Relaxed structures: P-3m1 SnS2(0001) on Cmcm Ca3VN3(010)

7 cells of SnS2(0001) on 2 of Ca3VN3(010), with [1-540] along [101]; the film is strained by +4.1% and +1.2% in the plane and −2.1% along its normal. The learned potential PET-MAD placed the film on the substrate, for up to three pairs of terminations. DFT then relaxed up to 6 Å on each side of the interface, with the rest of the substrate held and the rest of the film rigid, and the same atoms of each slab alone.

The interface (60 Ca, 60 N, 56 S, 28 Sn and 20 V atoms), relaxed in r2SCAN+rVV10:
224
Lattice="5.0464 8.4955 0 -5.0464 8.4955 0 0 0 60.48" pbc="T T F"
Ca 1.262 4.247 6.987
Ca 1.262 12.742 6.987
N -1.269 4.245 7.339
Ca -1.259 6.57 7.271
Ca 3.787 6.57 7.271
Ca -1.262 10.415 7.272
Ca 3.784 10.415 7.272
N -1.269 12.74 7.339
N -3.795 6.802 7.357
N 1.251 6.802 7.357
N -3.791 10.178 7.358
N 1.256 10.178 7.358
V -3.781 8.492 8.005
V 1.265 8.492 8.005
V -1.259 4.245 9.128
V -1.259 12.74 9.128
N -1.263 2.587 9.836
N -1.264 5.906 9.832
N -3.785 8.493 9.813
N 1.261 8.493 9.813
N -1.263 11.082 9.836
N -1.264 14.401 9.832
Ca 1.263 2.417 9.904
Ca 1.26 6.073 9.903
Ca 1.263 10.913 9.904
Ca 1.26 14.568 9.903
Ca -1.26 8.493 9.997
Ca 3.786 8.493 9.997
Ca -3.785 8.495 12.206
Ca 1.262 8.495 12.206
Ca -1.262 2.432 12.28
Ca -1.262 6.063 12.28
Ca -1.262 10.928 12.28
Ca -1.262 14.559 12.28
N 1.262 2.605 12.371
N 1.262 5.891 12.371
N -1.262 8.495 12.398
N 3.785 8.495 12.398
N 1.262 11.1 12.371
N 1.262 14.386 12.371
V 1.262 4.248 13.122
V 1.262 12.743 13.122
V -1.262 8.495 14.211
V 3.785 8.495 14.211
N 1.262 4.248 14.935
N 1.262 12.743 14.935
N -1.262 6.852 14.962
N 3.785 6.852 14.962
N -1.262 10.139 14.962
N 3.785 10.139 14.962
Ca -1.262 4.248 15.127
Ca -3.785 6.68 15.054
Ca 1.262 6.68 15.054
Ca -3.785 10.311 15.054
Ca 1.262 10.311 15.054
Ca -1.262 12.743 15.127
Ca 1.262 4.248 17.364
Ca -1.262 6.68 17.438
Ca 3.785 6.68 17.438
Ca -1.262 10.311 17.438
Ca 3.785 10.311 17.438
Ca 1.262 12.743 17.364
N -3.785 6.852 17.53
N 1.262 6.852 17.53
N -3.785 10.139 17.53
N 1.262 10.139 17.53
N -1.262 4.248 17.557
N -1.262 12.743 17.557
V -3.785 8.495 18.281
V 1.262 8.495 18.281
V -1.262 4.248 19.37
V -1.262 12.743 19.37
N -1.262 2.605 20.121
N -1.262 5.891 20.121
N -3.785 8.495 20.094
N 1.262 8.495 20.094
N -1.262 11.1 20.121
N -1.262 14.386 20.121
Ca 1.262 2.432 20.212
Ca 1.262 6.063 20.212
Ca 1.262 10.928 20.212
Ca 1.262 14.559 20.212
Ca -1.262 8.495 20.286
Ca 3.785 8.495 20.286
Ca -3.785 8.495 22.523
Ca 1.262 8.495 22.523
Ca -1.262 2.432 22.597
Ca -1.262 6.063 22.597
Ca -1.262 10.928 22.597
Ca -1.262 14.559 22.597
N 1.262 2.605 22.688
N 1.262 5.891 22.688
N -1.262 8.495 22.716
N 3.785 8.495 22.716
N 1.262 11.1 22.688
N 1.262 14.386 22.688
V 1.262 4.248 23.44
V 1.262 12.743 23.44
V -1.262 8.495 24.528
V 3.785 8.495 24.528
N 1.262 4.248 25.253
N -1.262 6.852 25.28
N 3.785 6.852 25.28
N -1.262 10.139 25.28
N 3.785 10.139 25.28
N 1.262 12.743 25.253
Ca -1.262 4.248 25.445
Ca -3.785 6.68 25.371
Ca 1.262 6.68 25.371
Ca -3.785 10.311 25.371
Ca 1.262 10.311 25.371
Ca -1.262 12.743 25.445
Ca 1.27 4.253 27.7
Ca 1.275 12.75 27.706
N -1.236 4.282 27.831
Ca -1.284 6.686 27.806
Ca 3.792 6.657 27.831
N -3.804 6.891 27.78
N 1.275 6.862 27.786
N -3.787 10.15 27.77
N 1.256 10.112 27.776
Ca -1.258 10.301 27.793
Ca 3.763 10.357 27.818
N -1.248 12.719 27.817
V -3.826 8.528 28.539
V 1.262 8.486 28.551
V -1.234 4.299 29.642
V -1.259 12.688 29.618
N -1.49 2.647 30.23
N -1.48 5.959 30.257
N 1.262 8.477 30.318
N -4.095 8.559 30.275
N -1.27 11.011 30.261
N -1.256 14.336 30.265
Ca 1.179 10.836 30.744
Ca 1.164 14.754 30.737
Ca 1.465 6.194 30.799
Ca -3.668 10.786 30.786
Ca 3.714 8.724 30.933
Ca -1.15 8.402 30.95
S 1.284 12.883 33.06
S -2.911 8.454 33.246
S -0.855 2.128 33.293
S -0.188 5.935 33.293
S 3.094 7.189 33.276
S 0.45 9.541 33.345
S -2.531 12.009 33.31
Sn -1.711 4.256 34.624
Sn -0.296 11.577 34.698
Sn 0.455 15.174 34.791
Sn 1.841 5.486 34.86
Sn -0.987 7.916 34.871
Sn 2.65 9.116 34.865
Sn -3.853 10.34 34.862
S 1.886 11.202 36.108
S 0.357 3.87 36.181
S -2.284 6.199 36.177
S -1.692 9.979 36.221
S -1.108 13.468 36.203
S 1.172 7.547 36.269
S 4.771 8.783 36.268
S -1.02 2.267 39.2
S -0.299 5.908 39.2
S 3.306 7.122 39.2
S -3.183 8.336 39.2
S 0.422 9.549 39.2
S -2.462 11.976 39.2
S 1.143 13.19 39.2
Sn -1.738 4.288 40.631
Sn 1.867 5.502 40.631
Sn -1.017 7.929 40.631
Sn 2.588 9.143 40.631
Sn -3.9 10.356 40.631
Sn -0.296 11.57 40.631
Sn 0.425 15.211 40.631
S 0.429 3.882 42.059
S -2.454 6.309 42.059
S 1.15 7.523 42.059
S 4.755 8.736 42.059
S -1.733 9.95 42.059
S 1.871 11.164 42.059
S -1.012 13.591 42.059
S -1.02 2.267 45.004
S -0.299 5.908 45.004
S 3.306 7.122 45.004
S -3.183 8.336 45.004
S 0.422 9.549 45.004
S -2.462 11.976 45.004
S 1.143 13.19 45.004
Sn -1.738 4.288 46.436
Sn 1.867 5.502 46.436
Sn -1.017 7.929 46.436
Sn 2.588 9.143 46.436
Sn -3.9 10.356 46.436
Sn -0.296 11.57 46.436
Sn 0.425 15.211 46.436
S 0.429 3.882 47.863
S -2.454 6.309 47.863
S 1.15 7.523 47.863
S 4.755 8.736 47.863
S -1.733 9.95 47.863
S 1.871 11.164 47.863
S -1.012 13.591 47.863
S -1.02 2.27 50.81
S -0.299 5.911 50.81
S 3.306 7.125 50.81
S -3.182 8.338 50.81
S 0.422 9.552 50.81
S -2.462 11.979 50.81
S 1.143 13.193 50.81
Sn -1.735 4.291 52.24
Sn 1.869 5.505 52.24
Sn -1.014 7.932 52.24
Sn 2.59 9.146 52.24
Sn -3.898 10.359 52.24
Sn -0.294 11.573 52.24
Sn 0.427 15.214 52.24
S 0.432 3.884 53.669
S -2.452 6.311 53.669
S 1.152 7.525 53.669
S 4.757 8.739 53.669
S -1.731 9.952 53.669
S 1.874 11.166 53.669
S -1.01 13.593 53.669

The strained slab of P-3m1 SnS2(0001) alone (56 S and 28 Sn atoms), relaxed in r2SCAN+rVV10:
84
Lattice="5.0464 8.4955 0 -5.0464 8.4955 0 0 0 33.6" pbc="T T F"
S -1.087 2.33 6.668
S -0.365 5.969 6.667
S 3.242 7.183 6.664
S -3.247 8.396 6.665
S 0.358 9.609 6.668
S -2.525 12.04 6.666
S 1.079 13.252 6.668
Sn 1.086 1.921 8.094
Sn -1.798 4.348 8.098
Sn 1.808 5.561 8.097
Sn -1.076 7.988 8.098
Sn 2.528 9.203 8.097
Sn -0.355 11.629 8.096
Sn 0.366 15.272 8.098
S 0.371 3.94 9.526
S -2.516 6.367 9.526
S 1.093 7.581 9.526
S 4.696 8.795 9.526
S -1.795 10.009 9.526
S 1.811 11.221 9.526
S -1.071 13.65 9.528
S -1.08 2.325 12.467
S -0.359 5.966 12.467
S 3.245 7.18 12.467
S -3.243 8.393 12.467
S 0.362 9.607 12.467
S -2.522 12.034 12.467
S 1.083 13.248 12.467
Sn 1.086 1.919 13.898
Sn -1.798 4.346 13.898
Sn 1.807 5.56 13.898
Sn -1.077 7.987 13.898
Sn 2.527 9.201 13.898
Sn -0.356 11.628 13.898
Sn 0.365 15.269 13.898
S 0.369 3.94 15.326
S -2.514 6.367 15.326
S 1.09 7.581 15.326
S 4.695 8.794 15.326
S -1.794 10.008 15.326
S 1.811 11.222 15.326
S -1.073 13.649 15.326
S -1.08 2.325 18.271
S -0.359 5.966 18.271
S 3.245 7.18 18.271
S -3.243 8.393 18.271
S 0.362 9.607 18.271
S -2.522 12.034 18.271
S 1.083 13.248 18.271
Sn 1.086 1.919 19.703
Sn -1.798 4.346 19.703
Sn 1.807 5.56 19.703
Sn -1.077 7.987 19.703
Sn 2.527 9.201 19.703
Sn -0.356 11.628 19.703
Sn 0.365 15.269 19.703
S 0.369 3.94 21.13
S -2.514 6.367 21.13
S 1.09 7.581 21.13
S 4.695 8.794 21.13
S -1.794 10.008 21.13
S 1.811 11.222 21.13
S -1.073 13.649 21.13
S -1.08 2.328 24.077
S -0.359 5.969 24.077
S 3.245 7.182 24.077
S -3.243 8.396 24.077
S 0.362 9.61 24.077
S -2.522 12.037 24.077
S 1.083 13.251 24.077
Sn 1.088 1.922 25.508
Sn -1.796 4.349 25.508
Sn 1.809 5.563 25.508
Sn -1.075 7.99 25.508
Sn 2.53 9.204 25.508
Sn -0.354 11.631 25.508
Sn 0.367 15.272 25.508
S 0.371 3.942 26.936
S -2.512 6.369 26.936
S 1.092 7.583 26.936
S 4.697 8.796 26.936
S -1.791 10.01 26.936
S 1.813 11.224 26.936
S -1.071 13.651 26.936
